Relaxed structures from a DFT study of an O vacancy near the interface of amorphous SiO2 on amorphous InGaZnO4 (model 2)

They can include metastable forms and reference structures, such as a clean host or a free molecule. Learned potentials proposed many of the starting structures, and made any amorphous part.

A periodic cell (Ga20In20O149Si35Zn20, charge -1, net moment 1 μB), relaxed in HSE06:
244
Lattice="11 0 0 0 11 0 0 0 26.7144" pbc="T T T"
O 6.935 1.382 0.103
In 8.338 5.668 0.054
O 3.518 9.041 0.104
In 10.977 9.033 0.064
Zn 8.998 1.129 0.177
O 7.214 3.878 0.515
Zn 10.713 3.488 0.62
O 6.721 6.86 0.724
O 6.818 9.431 0.897
Zn 5.89 0.1 0.988
O 9.733 10.544 0.974
Ga 2.545 10.526 1.061
Zn 2.659 7.551 1.212
O 9.768 7.846 1.334
O 9.474 2.369 1.702
Zn 2.36 2.602 1.707
O 3.969 6.262 1.697
O 1.447 9.185 1.761
O 4.216 10.998 1.788
O 0.975 4.058 2.016
O 9.04 5.313 2.046
O 1.628 0.883 2.073
Zn 10.714 6.532 2.338
In 8.505 9.229 2.275
Zn 10.546 0.77 2.404
In 7.91 3.408 2.59
In 5.724 6.654 2.586
O 3.658 3.369 2.813
O 1.505 6.843 2.921
In 2.881 5.242 3.2
O 6.633 1.999 3.386
O 7.442 7.641 3.442
Ga 4.541 10.268 3.485
O 6.745 5.067 3.641
Ga 1.623 8.598 3.58
O 8.947 10.797 3.558
O 3.507 8.761 3.708
O 6.346 10.207 3.72
Ga 8.467 5.974 3.784
In 0.117 3.696 3.887
Zn 4.83 2.432 3.984
Zn 1.941 0.877 4.125
O 0.188 1.684 4.189
O 9.147 4.053 4.367
O 4.444 6.283 4.431
O 10.044 6.699 4.358
Ga 7.358 0.648 4.455
O 3.849 0.664 4.474
O 0.972 10.093 4.507
O 1.741 4.521 4.916
Zn 10.138 0.192 5.113
Zn 6.807 8.683 5.083
Ga 5.74 5.159 5.334
Ga 3.677 7.731 5.451
O 4.594 3.656 5.6
O 1.707 7.885 5.57
O 8.645 1.338 5.656
O 4.978 9.043 5.93
Ga 2.799 3.629 6.141
O 6.172 0.986 6.22
O 6.612 6.724 6.179
O 8.104 9.6 6.16
In 10.746 6.976 6.314
Ga 1.25 9.62 6.32
O 2.425 1.807 6.367
In 8.995 3.26 6.381
O 7.045 4.236 6.425
In 4.287 0.162 6.523
O 0.054 10.933 6.903
O 9.491 5.348 7.136
O 3.907 6.758 7.053
Zn 7.848 0.367 7.29
Zn 6.15 2.695 7.275
O 10.868 3.025 7.33
O 2.738 9.923 7.297
Ga 0.905 1.51 7.426
Ga 7.664 5.786 7.406
Zn 5.527 7.813 7.474
Ga 9.055 8.773 7.481
O 2.669 4.2 7.892
O 8.042 2.277 8.131
O 0.988 6.34 8.235
Ga 2.919 6.015 8.372
O 8.151 7.41 8.441
Zn 10.96 4.615 8.458
O 4.442 0.625 8.61
O 8.48 10.085 8.746
Zn 3.31 2.599 8.9
O 5.345 3.095 8.979
O 1.642 1.515 9.111
O 7.169 5.22 9.142
O 5.447 8.748 9.079
In 3.598 9.737 9.206
Ga 0.768 7.779 9.535
O 2.647 7.764 9.661
Ga 8.615 2.737 9.797
O 4.109 5.732 9.835
Ga 8.693 6.183 9.877
Ga 5.602 4.642 9.953
O 0.585 9.587 10.024
Zn 9.891 10.572 9.995
O 9.529 4.421 10.117
O 9.956 1.52 10.176
In 7.137 8.974 10.216
O 10.294 7.13 10.346
In 5.272 1.343 10.426
Ga 0.67 2.037 10.556
O 3.721 2.677 10.876
O 1.059 3.808 10.966
O 7.368 2.192 11.095
O 3.514 10.61 11.094
Ga 3.704 7.068 11.193
O 7.865 7.147 11.234
O 6.15 10.617 11.287
O 8.787 9.759 11.514
Ga 2.761 3.916 11.728
O 5.878 4.753 11.789
In 1.599 10.151 11.793
Zn 10.591 4.71 11.934
O 5.271 7.83 11.938
O 0.894 1.112 12.124
O 2.972 5.695 12.299
In 9.622 7.969 12.331
O 2.694 8.293 12.33
In 7.694 0.434 12.375
Zn 6.897 3.389 12.684
In 4.446 9.642 12.735
In 6.667 6.421 12.801
O 10.761 6.326 12.901
Zn 1.446 7.084 13.228
O 0.297 9.079 13.344
O 6.213 1.795 13.483
O 2.643 3.424 13.502
O 10.338 3.453 13.641
O 8.065 4.719 13.576
O 2.409 10.542 13.838
O 8.931 0.671 13.906
In 0.976 2.125 13.903
O 8.13 7.586 13.891
O 5.549 10.454 14.235
In 3.474 5.114 14.304
O 5.289 6.234 14.479
Si 1.125 9.881 14.521
Si 9.17 4.081 14.599
Si 5.619 0.974 14.754
O 0.142 0.072 15.05
O 2.171 6.525 15.12
O 4.185 1.573 15.232
Si 9.509 10.961 15.192
Si 8.155 8.1 15.42
O 8.99 9.463 15.414
O 8.313 3.014 15.474
O 4.032 8.244 15.692
O 1.65 2.455 15.759
O 9.857 5.001 15.772
Si 5.302 7.248 15.772
O 1.448 8.941 15.791
O 6.6 8.161 15.889
O 6.592 1.134 16.057
Si 3.18 2.421 16.139
Si 2.52 7.785 16.088
O 3.873 4 16.19
O 9.168 0.762 16.544
Si 7.972 1.836 16.513
O 8.846 7.203 16.551
O 5.095 6.23 17.017
Si 9.405 5.809 17.098
Si 4.651 4.747 17.456
O 3.197 1.94 17.672
O 2.524 7.5 17.663
O 5.921 3.895 17.874
O 8.264 5.03 17.936
O 7.944 2.392 18.029
O 10.571 6.152 18.167
O 0.773 0.771 18.405
Si 7.399 3.813 18.529
O 3.64 4.822 18.684
Si 2.043 1.76 18.777
Si 2.569 7.903 19.222
O 9.897 9.757 19.24
O 1.42 3.173 19.253
Si 10.871 0.042 19.549
O 2.989 9.439 19.465
Si 10.859 6.529 19.72
O 1.128 7.514 19.812
O 2.91 1.066 19.96
O 3.64 7.034 20.042
O 7.36 3.858 20.134
Si 3.792 5.443 20.176
O 9.924 1.119 20.322
O 9.688 7.414 20.425
O 0.127 5.125 20.5
Si 2.566 10.598 20.523
Si 9.303 8.979 20.579
O 0.97 10.514 20.629
Si 1.262 3.973 20.651
O 5.249 5.234 20.757
O 7.711 9.043 20.927
O 2.646 4.726 21.046
Si 6.492 4.437 21.37
Si 9.393 0.58 21.763
O 0.979 2.841 21.762
O 9.824 9.972 21.807
O 7.775 0.523 21.862
O 3.206 10.465 21.968
O 5.884 3.223 22.233
O 7.347 5.468 22.231
Si 7.257 9.996 22.192
O 5.667 9.862 22.274
O 10.024 1.513 22.909
Si 4.425 10.587 22.994
Si 0.448 2.253 23.16
O 4.889 1.083 23.355
O 9.613 4.982 23.387
O 8.811 7.392 23.351
Si 8.257 5.871 23.5
Si 5.314 2.61 23.593
O 7.853 9.715 23.679
O 1.366 1.204 23.993
O 3.957 3.349 24.134
O 0.461 3.475 24.193
O 0.93 5.992 24.264
O 3.935 9.884 24.344
Si 8.87 8.648 24.372
Si 10.767 4.884 24.488
O 6.462 2.793 24.726
O 3.215 7.342 24.759
O 10.301 9.152 24.835
O 7.531 5.615 24.885
Si 2.058 6.371 25.361
Si 4.012 8.633 25.35
O 5.587 8.277 25.456
Si 1.2 1.268 25.623
Si 3.458 3.513 25.663
O 8.161 8.157 25.768
O 2.777 4.96 25.858
O 10.209 4.885 26.025
O 10.779 1.822 26.15
O 2.365 2.375 26.188
O 1.545 10.813 26.218
Si 6.344 2.848 26.348
Si 6.752 8.207 26.543
O 4.745 3.146 26.61
O 1.312 7.139 26.562

A periodic cell (Ga40In40O299Si70Zn40, charge +2), relaxed in HSE06:
489
Lattice="11 11 0 -11 11 0 0 0 26.7144" pbc="T T T"
In -2.647 5.668 0.039
In 0.001 9.021 0.047
In -2.664 16.675 0.008
O 3.55 9.041 0.136
O -7.434 9.081 0.099
In -0.002 20.067 0.061
Zn -1.966 12.15 0.194
Zn 9.009 12.154 0.205
O -4.025 12.402 0.158
O 6.945 12.397 0.152
O -3.779 3.886 0.533
O -3.761 14.888 0.534
Zn -0.291 3.509 0.616
Zn -0.239 14.508 0.565
O -4.265 6.854 0.717
O 6.723 6.852 0.726
O -4.186 9.411 0.9
O 6.835 9.429 0.905
Zn -5.109 11.075 0.918
Zn 5.865 11.072 0.923
O -1.254 10.543 0.957
O 9.757 10.576 1.008
Ga 2.552 10.502 1.075
Ga -8.424 10.557 1.069
Zn 2.684 7.55 1.225
Zn 2.72 18.589 1.153
O -1.197 7.847 1.34
O -1.186 18.909 1.371
Zn 2.348 2.615 1.684
O 3.969 6.229 1.729
Zn 2.415 13.556 1.694
O 3.986 17.292 1.704
O -1.498 2.395 1.755
O 1.469 9.17 1.809
O -6.748 11.015 1.805
O 4.218 11.034 1.793
O -1.425 13.419 1.777
O 1.512 20.177 1.75
O 0.979 4.086 2.034
O 1.052 15.086 1.978
O -1.933 16.354 2.028
O -1.94 5.317 2.057
O -9.338 11.888 2.126
O 1.628 11.862 2.107
In -2.475 9.224 2.236
Zn -0.26 6.512 2.31
In 8.517 9.257 2.277
Zn -0.262 17.549 2.295
Zn -0.423 0.771 2.423
Zn -0.437 11.712 2.405
In -3.107 3.416 2.589
In 5.741 6.64 2.575
In -5.233 6.665 2.568
In -3.069 14.44 2.575
O 1.511 6.821 2.949
O -7.528 14.318 3.035
O 3.53 14.343 2.999
O 1.495 17.84 3.001
In 2.868 5.261 3.238
In 2.869 16.266 3.152
O -3.507 7.643 3.44
O 7.444 7.656 3.432
O -4.355 13.044 3.394
Ga -6.412 10.293 3.49
Ga 4.532 10.288 3.479
O -2.031 10.807 3.51
O 6.61 13.046 3.453
Ga 1.656 19.625 3.54
O -4.242 5.087 3.628
Ga 1.636 8.573 3.629
O 8.922 10.813 3.588
O -4.217 16.081 3.649
O 3.531 8.766 3.732
In 0.081 14.548 3.703
In 0.08 3.635 3.836
Ga -2.488 5.976 3.793
O -7.469 8.794 3.771
O -4.612 10.212 3.758
O 6.323 10.221 3.773
Ga -2.503 17.014 3.757
Zn -6.149 13.434 4.024
Zn 1.91 11.751 4.138
Zn 4.805 13.418 4.084
O 0.161 1.65 4.231
Zn -9.022 11.934 4.184
O 0.216 12.625 4.261
O -1.797 15.056 4.336
O -1.856 4.031 4.38
O 4.486 6.273 4.439
O -0.906 6.663 4.416
Ga -3.585 11.673 4.387
O 4.435 17.291 4.41
O -0.959 17.778 4.376
O -9.969 10.095 4.49
O 3.806 11.64 4.51
O -7.091 11.658 4.525
Ga 7.346 11.666 4.47
O 0.917 9.985 4.616
O 1.553 4.638 5.111
Zn -4.057 8.697 5.096
Zn 6.766 8.67 5.057
Zn -0.873 11.062 5.146
O 1.529 15.641 5.054
Zn 10.101 11.134 5.15
Ga -5.227 16.156 5.35
Ga 5.747 16.191 5.302
Ga -7.245 7.765 5.436
Ga 3.707 7.716 5.464
O 1.791 7.779 5.556
O -2.326 12.315 5.621
O -6.408 14.666 5.621
O 1.7 18.863 5.622
O 8.621 12.298 5.733
O 4.544 14.739 5.657
O -5.91 9.045 5.946
In 0.289 17.236 5.924
O 4.994 8.996 6.018
In 0.256 6.34 6.125
O -4.361 6.74 6.132
O -2.629 9.563 6.095
O 8.137 9.593 6.095
Ga 2.783 3.607 6.156
O 6.7 6.754 6.202
O 6.097 12.053 6.199
Ga 2.748 14.702 6.194
O -4.759 11.997 6.262
O -8.694 12.802 6.274
In -1.904 14.196 6.341
Ga 1.356 20.626 6.264
In -2.009 3.237 6.395
O -3.949 4.249 6.362
O -3.882 15.242 6.384
Ga 1.117 9.477 6.479
In -6.58 11.098 6.526
O 2.527 12.888 6.493
In 4.243 11.147 6.556
O 0.062 10.996 6.929
O 0.06 21.781 6.908
O 3.922 6.63 7.026
O -1.348 16.223 6.957
O 3.924 17.798 7.037
O -1.445 5.275 7.1
Zn 6.039 13.797 7.212
Ga -3.26 5.787 7.31
O -8.178 9.924 7.271
O 2.693 9.906 7.311
Zn -3.085 11.39 7.283
Zn -4.783 13.727 7.27
Ga -3.124 16.782 7.27
Ga 0.862 1.426 7.417
O -0.197 2.916 7.436
Zn 7.682 11.543 7.373
O -0.068 13.998 7.378
Zn 5.493 7.66 7.513
Zn -5.408 7.782 7.478
O -0.115 8.321 7.451
Ga 0.963 12.486 7.464
Ga -1.935 8.823 7.588
Ga 8.447 8.921 7.669
O 2.808 4.075 7.923
O 2.531 15.37 7.917
O -2.892 13.287 8.111
O 0.902 17.459 8.105
O 1.041 6.061 8.182
O 7.937 13.369 8.155
O -2.221 18.302 8.245
O -2.789 7.377 8.322
Ga 2.939 5.92 8.385
Ga 2.897 17.176 8.387
Zn -0.006 15.592 8.492
Zn -0.087 4.488 8.612
O 4.632 11.416 8.617
O -6.556 11.7 8.606
O -2.618 10.111 8.782
O 8.133 10.225 8.866
Zn -7.71 13.456 8.892
O 5.217 14.148 8.915
O -3.857 5.255 9.047
O -5.565 8.77 9.044
Zn 3.216 13.825 8.954
O -5.492 14.16 9.004
O -3.808 16.496 9.008
O 5.476 8.589 9.116
O -9.399 12.376 9.099
O 1.732 12.547 9.144
Ga 0.636 7.808 9.24
In 3.61 9.636 9.181
In -7.382 9.784 9.209
Ga 0.687 18.77 9.528
O 2.542 7.725 9.556
O 2.571 18.774 9.623
Ga -2.46 2.711 9.834
O 4.171 5.785 9.812
Ga -2.34 6.183 9.821
Ga -2.328 13.692 9.793
O 4.116 16.811 9.813
Ga 5.595 15.69 9.895
Ga -5.292 15.756 9.878
Ga -2.243 17.197 9.88
O 0.365 20.543 10.016
O -1.551 4.383 10.142
O 0.453 9.554 10.062
Zn 9.665 10.546 10.095
Zn -1.197 10.579 10.059
O -0.981 12.506 10.147
O -1.482 15.41 10.061
O -1.121 1.481 10.168
O -0.724 7.072 10.222
In -3.978 9.005 10.305
In 5.207 12.342 10.379
In -5.589 12.493 10.377
Ga 0.617 1.958 10.521
O -0.612 17.976 10.486
In 6.824 8.921 10.608
Ga 0.716 13.013 10.582
O -7.279 13.636 10.82
O 1.022 3.75 10.866
O 3.72 13.701 10.893
O 1.057 14.816 10.954
O -7.612 10.523 11.085
O 3.448 10.522 11.052
O -3.569 13.164 11.099
O 7.258 13.163 11.088
Ga 3.67 7.063 11.162
O -3.178 7.155 11.163
O -4.943 10.701 11.229
O -3.123 18.121 11.222
Ga 3.685 18.068 11.217
O 5.993 10.684 11.418
O -2.325 9.747 11.542
O 8.617 9.721 11.599
Ga 2.732 3.865 11.662
In -9.516 10.091 11.744
In 1.537 10.099 11.731
O -4.999 15.765 11.697
O 5.898 15.79 11.716
Ga 2.741 14.901 11.776
Zn -0.436 4.663 11.909
O -5.755 7.905 11.924
O 5.29 7.885 11.928
Zn -0.383 15.731 11.96
O 0.846 1.07 12.103
O 0.936 12.101 12.144
O 3.002 5.635 12.238
In -1.377 7.949 12.235
O 2.691 8.233 12.301
O 3 16.668 12.316
O 2.611 19.23 12.308
In -1.395 18.944 12.388
In -3.465 11.363 12.494
In 7.545 11.448 12.51
Zn -4.01 14.399 12.651
Zn 6.847 14.417 12.672
O -0.249 6.311 12.809
In -4.338 6.439 12.778
In -6.703 9.655 12.794
In 4.308 9.67 12.836
In -4.321 17.379 12.83
O -0.275 17.3 13.015
Zn 1.426 7.041 13.197
O 0.281 9.061 13.275
Zn 1.436 18.007 13.267
O 0.246 20.102 13.301
O 2.578 3.388 13.429
O -2.96 4.725 13.547
O -4.837 12.891 13.471
O 2.617 14.404 13.529
O -0.695 3.459 13.601
O 6.171 12.868 13.55
O -0.652 14.462 13.637
O -2.903 15.741 13.56
O -2.855 7.582 13.823
O -8.593 10.476 13.801
O 2.421 10.46 13.805
In 0.913 2.108 13.88
O -2.069 11.689 13.856
O 8.964 11.68 13.867
In 0.944 13.106 13.939
O -2.905 18.582 13.887
O -5.38 10.526 14.098
O 5.576 10.497 14.216
In 3.424 5.053 14.279
In 3.476 16.073 14.347
O -5.721 6.218 14.426
O 5.247 6.197 14.423
Si 1.102 9.84 14.474
Si 1.104 20.855 14.497
Si -1.858 4.086 14.58
Si -1.809 15.102 14.606
Si -5.396 12.025 14.731
Si 5.592 12.002 14.805
O -10.86 11.056 15.03
O 0.142 11.062 14.978
O 2.138 6.482 15.075
Si -1.499 10.966 15.146
O 2.178 17.487 15.135
Si 9.499 10.963 15.176
O -6.858 12.522 15.22
O -2.022 9.468 15.338
O 4.136 12.534 15.266
O -2.703 3.005 15.442
Si -2.843 8.095 15.358
O 8.942 9.473 15.374
O -2.681 14.022 15.445
Si -2.885 19.103 15.421
O -6.978 8.241 15.608
O 3.985 8.219 15.587
O 1.624 2.446 15.713
O -1.164 5.004 15.743
Si -5.706 7.24 15.718
Si 5.255 7.22 15.718
O 1.391 8.886 15.733
O 1.419 19.89 15.74
O 6.549 8.139 15.845
O -4.409 8.159 15.795
O 1.627 13.444 15.786
O -1.142 16.021 15.779
Si 2.485 7.751 16.044
O -4.408 12.155 16.016
O 6.58 12.149 16.089
Si -7.856 13.39 16.129
Si 2.525 18.773 16.076
O 3.85 3.964 16.153
Si 3.153 13.406 16.183
O 3.869 14.979 16.201
O -2.162 7.209 16.497
O -1.831 11.765 16.496
O 9.162 11.769 16.52
Si -3.022 12.847 16.49
Si 7.972 12.852 16.518
O -2.186 18.212 16.544
O -5.924 6.226 16.959
O 5.029 6.21 16.957
Si -1.606 5.822 17.076
Si -1.607 16.825 17.109
Si 4.633 4.72 17.424
Si 4.651 15.752 17.459
O 2.523 7.51 17.619
O -7.85 12.925 17.658
O 3.19 12.942 17.711
O 2.566 18.541 17.651
O -5.073 14.891 17.806
O -2.751 5.056 17.916
O 5.926 14.906 17.867
O -2.746 16.034 17.932
O -3.051 13.394 18.003
O 7.969 13.422 18.023
O -0.44 6.171 18.138
O -0.445 17.181 18.17
O 0.743 0.776 18.417
O 0.772 11.778 18.426
Si -3.597 3.835 18.53
Si -3.613 14.81 18.508
O 3.646 4.783 18.668
O 3.645 15.849 18.684
Si -8.989 12.764 18.786
Si 2.039 12.758 18.821
Si 2.571 7.902 19.189
O -1.118 9.776 19.246
Si 2.583 18.927 19.221
O 1.394 3.18 19.253
O 1.426 14.178 19.282
O -1.124 20.769 19.265
O 2.989 9.435 19.45
O -8.006 9.463 19.467
Si -0.128 11.043 19.569
Si 10.855 11.048 19.575
Si -0.15 6.539 19.698
Si -0.138 17.548 19.724
O 1.132 7.508 19.775
O 1.136 18.529 19.785
O 3.652 7.022 19.979
O -8.108 12.086 19.965
O 2.904 12.056 19.998
O 3.652 18.055 20.04
O -3.639 3.87 20.133
O -3.678 14.841 20.11
Si 3.786 5.436 20.153
Si 3.798 16.466 20.182
O -1.082 1.126 20.359
O -1.312 7.425 20.413
O -1.056 12.127 20.354
O -1.299 18.425 20.45
O 0.104 5.135 20.482
Si -8.439 10.614 20.527
Si 2.566 10.574 20.532
O 0.134 16.144 20.502
Si 1.242 3.989 20.645
Si -1.701 8.987 20.582
O -10.035 10.516 20.639
O 0.97 10.486 20.634
Si -1.7 19.986 20.608
Si 1.268 14.995 20.668
O -5.769 16.227 20.764
O 5.254 16.245 20.762
O -3.291 9.051 20.939
O 2.627 4.746 21.026
O 7.711 9.042 20.968
O 2.652 15.752 21.055
Si -4.512 15.441 21.359
Si 6.497 15.448 21.373
O 0.971 2.871 21.779
O -1.175 9.968 21.822
O 9.827 9.973 21.841
Si -1.592 11.581 21.789
Si 9.397 11.582 21.802
O 0.988 13.875 21.795
O -3.21 11.533 21.895
O 7.78 11.523 21.922
O 3.205 10.422 21.978
O -7.795 10.49 21.972
O -3.637 5.475 22.23
Si -3.737 10.005 22.201
Si 7.26 9.994 22.231
O -3.628 16.477 22.191
O -5.328 9.882 22.279
O 5.671 9.86 22.32
O -5.094 14.243 22.265
O 5.893 14.243 22.255
O -0.958 1.512 22.947
O -0.949 12.503 22.942
Si -6.572 10.607 22.988
Si 4.416 10.589 23.006
Si 0.459 2.269 23.174
Si 0.465 13.261 23.179
O 4.863 12.096 23.349
O -1.373 4.978 23.403
O -2.166 7.388 23.361
O -6.112 12.098 23.374
O -1.378 15.967 23.383
O -2.159 18.378 23.369
Si -2.73 5.87 23.498
Si -2.735 16.861 23.474
Si -5.673 13.619 23.609
Si 5.31 13.613 23.598
O -3.151 9.706 23.695
O 7.85 9.694 23.722
O -9.613 12.228 24.02
O 1.394 12.217 24.019
O 0.476 3.478 24.23
O -7.022 14.362 24.175
O 3.961 14.355 24.165
O 0.47 14.472 24.235
O 0.949 6 24.285
O -7.06 9.895 24.339
O 0.937 17.001 24.275
Si -2.115 8.65 24.368
O 3.933 9.913 24.381
Si -2.116 19.634 24.385
Si -0.216 4.892 24.496
Si -0.224 15.889 24.479
O 3.232 7.353 24.789
O -0.685 9.162 24.835
O -4.533 13.779 24.762
O 6.446 13.776 24.754
O 3.219 18.347 24.791
O -3.463 5.612 24.884
O -3.48 16.593 24.853
O -0.692 20.16 24.854
Si -6.968 8.647 25.335
Si 2.075 6.378 25.378
O -5.397 8.273 25.441
Si 4.028 8.649 25.363
Si 2.06 17.371 25.374
O 5.605 8.299 25.465
Si 1.21 1.291 25.641
Si 1.218 12.262 25.639
Si 3.48 3.531 25.695
Si 3.465 14.52 25.686
O -2.812 8.152 25.779
O -2.809 19.114 25.793
O 2.792 4.973 25.9
O 2.769 15.96 25.892
O -0.772 4.907 26.042
O -0.784 15.907 26.024
O -0.206 1.837 26.194
O 2.381 2.392 26.241
O 1.549 10.805 26.245
O -0.199 12.822 26.183
O 2.382 13.368 26.238
O -9.45 10.836 26.251
Si -4.643 13.852 26.374
Si 6.341 13.853 26.369
Si -4.233 8.197 26.523
Si 6.769 8.203 26.545
O 1.329 7.147 26.587
O 1.32 18.135 26.591
O -6.24 14.157 26.666
O 4.744 14.163 26.66
